Relaxed structures: In0.5625Ga0.4375As0.8125Sb0.1875/In0.5Al0.5As0.9375Sb0.0625 on InAs0.1875P0.8125(110)

Each layer is strained to the substrate's lattice, and an alloy is one quasirandom cell.

Bulk In0.5625Ga0.4375As0.8125Sb0.1875, strained in its (110) plane (13 As, 7 Ga, 9 In and 3 Sb atoms), relaxed in r2SCAN+rVV10:
32
Lattice="8.3764 0 0 0 11.846 0 0 0 8.5013" pbc="T T T"
As 2.251 4.436 0.994
As 6.229 10.271 0.98
In 4.165 11.816 1.044
As 6.158 4.555 1.1
In 0.05 5.904 1.103
Ga 4.169 5.994 1.056
As 2.153 10.167 1.091
In 0.023 11.689 1.106
In 2.151 2.874 3.114
As 8.343 1.436 3.174
In 6.202 2.969 3.202
As 4.104 7.326 3.175
As 0.101 7.526 3.163
Ga 2.179 8.841 3.205
In 6.217 8.878 3.197
As 4.205 1.301 3.285
In 8.312 5.989 5.237
As 6.139 4.583 5.271
Ga 4.216 6.079 5.32
As 2.232 10.253 5.294
In 0.034 11.728 5.281
Ga 4.153 11.804 5.338
Sb 2.2 4.455 5.38
As 6.147 10.361 5.403
As 4.114 1.428 7.356
In 6.143 3.092 7.422
Sb 8.36 7.608 7.433
Ga 2.236 8.926 7.426
Ga 6.132 8.955 7.435
Sb 0.081 1.575 7.466
Ga 2.248 2.988 7.515
As 4.199 7.421 7.451

Bulk In0.5Al0.5As0.9375Sb0.0625, strained in its (110) plane (8 Al, 15 As, 8 In and 1 Sb atoms), relaxed in r2SCAN+rVV10:
32
Lattice="8.3764 0 0 0 11.846 0 0 0 8.326" pbc="T T T"
As 2.199 4.562 1.039
Sb 6.289 10.15 1.032
In 0.052 0.033 1.08
In 4.144 0.027 1.077
As 6.168 4.446 1.148
Al 4.22 5.959 1.074
In 8.337 5.97 1.077
As 2.096 10.25 1.152
As 8.282 1.626 3.148
As 4.173 7.378 3.14
In 2.131 3.034 3.17
Al 6.249 3.016 3.158
Al 2.127 8.837 3.162
Al 6.251 8.754 3.249
As 4.288 1.508 3.254
As 0.017 7.488 3.253
As 6.28 4.558 5.093
As 2.198 10.363 5.094
As 2.095 4.674 5.2
Al 4.204 5.947 5.172
Al 8.359 5.95 5.17
As 6.166 10.259 5.199
Al 4.21 11.792 5.171
In 8.343 11.788 5.168
Al 6.249 8.742 7.146
As 4.175 1.394 7.161
In 2.133 3.037 7.233
In 6.246 3.013 7.25
As 8.289 7.374 7.161
As 0.017 1.512 7.265
As 4.281 7.264 7.27
In 2.131 8.829 7.251

A superlattice of the two layers (16 Al, 56 As, 14 Ga, 34 In and 8 Sb atoms), relaxed in r2SCAN:
128
Lattice="8.3764 0 0 0 11.846 0 0 0 33.6547" pbc="T T T"
As 6.283 10.203 0.912
In 0.01 5.971 1.021
In 4.2 11.755 1.009
In 8.372 11.76 1.043
As 2.203 4.502 1.053
As 6.186 4.506 1.074
Ga 4.195 5.945 1.079
As 2.105 10.213 1.173
In 2.151 2.866 3.108
As 0.093 7.538 3.124
As 4.214 1.283 3.24
As 8.338 1.441 3.152
In 6.206 2.966 3.2
As 4.119 7.341 3.163
Ga 2.17 8.847 3.233
In 6.227 8.904 3.187
In 8.315 5.975 5.186
As 6.133 4.582 5.264
Ga 4.221 6.091 5.304
As 2.237 10.251 5.312
In 0.039 11.726 5.257
Ga 4.154 11.812 5.318
Sb 2.214 4.453 5.369
As 6.147 10.371 5.392
As 4.115 1.431 7.344
Sb 0.089 1.579 7.44
In 6.146 3.093 7.417
As 4.2 7.419 7.441
Sb 8.362 7.593 7.396
Ga 2.235 8.921 7.432
Ga 6.136 8.949 7.414
Ga 2.256 2.996 7.508
As 2.251 4.436 9.491
Ga 4.172 5.991 9.548
As 6.234 10.269 9.454
In 4.168 11.812 9.533
As 6.159 4.549 9.602
In 0.049 5.903 9.586
As 2.15 10.167 9.587
In 0.022 11.693 9.583
In 2.147 2.862 11.601
As 8.339 1.428 11.661
In 6.204 2.969 11.713
As 4.11 7.33 11.658
As 0.101 7.514 11.662
Ga 2.176 8.835 11.693
In 6.225 8.879 11.67
As 4.207 1.298 11.776
In 8.323 5.973 13.743
As 6.14 4.579 13.792
Ga 4.215 6.075 13.795
As 2.231 10.245 13.781
In 0.041 11.727 13.775
Ga 4.146 11.805 13.835
Sb 2.211 4.446 13.858
As 6.149 10.369 13.866
Ga 6.131 8.915 15.844
As 4.102 1.436 15.861
Sb 0.095 1.593 15.946
As 4.199 7.398 15.924
Sb 8.371 7.586 15.949
Ga 2.244 8.937 15.914
Ga 2.253 3.02 16.019
In 6.142 3.087 15.952
As 2.245 4.496 17.987
In 4.116 0.081 18.117
Al 4.2 6.002 18.058
As 2.156 10.199 18.067
Sb 6.239 10.206 18.1
As 6.14 4.487 18.181
In 8.375 5.906 18.159
In 0.088 11.802 18.152
Al 2.135 8.83 20.13
As 8.283 1.623 20.173
In 2.13 3.039 20.178
Al 6.243 3.023 20.173
As 4.162 7.366 20.155
As 4.281 1.529 20.301
As 0.028 7.478 20.291
Al 6.245 8.727 20.262
As 6.284 4.562 22.11
As 2.192 10.363 22.069
As 2.088 4.677 22.211
Al 4.201 5.941 22.19
Al 8.359 5.961 22.211
As 6.164 10.246 22.211
Al 4.207 11.784 22.187
In 8.337 11.789 22.195
As 4.173 1.388 24.175
In 2.133 3.034 24.242
As 8.285 7.384 24.192
Al 6.243 8.744 24.169
In 2.127 8.839 24.247
As 0.015 1.509 24.291
In 6.245 3.009 24.259
As 4.275 7.269 24.283
In 0.046 0.032 26.432
In 4.145 0.03 26.421
As 2.198 4.563 26.376
Al 4.214 5.964 26.416
In 8.335 5.969 26.42
Sb 6.284 10.147 26.389
As 6.162 4.45 26.477
As 2.096 10.254 26.483
As 8.279 1.636 28.492
In 2.129 3.045 28.514
Al 6.244 3.024 28.485
As 4.169 7.379 28.488
Al 2.127 8.843 28.498
As 4.285 1.516 28.592
As 0.018 7.493 28.584
Al 6.248 8.75 28.609
As 6.278 4.568 30.412
As 2.195 10.369 30.434
Al 4.207 5.957 30.529
Al 8.351 5.966 30.5
Al 4.213 11.791 30.501
In 8.333 11.789 30.504
As 2.091 4.682 30.556
As 6.161 10.252 30.561
As 4.186 1.385 32.491
As 8.269 7.404 32.475
As 0.005 1.488 32.615
In 2.128 3.004 32.56
In 6.25 3.011 32.553
As 4.285 7.295 32.627
In 2.121 8.815 32.586
Al 6.245 8.801 32.57
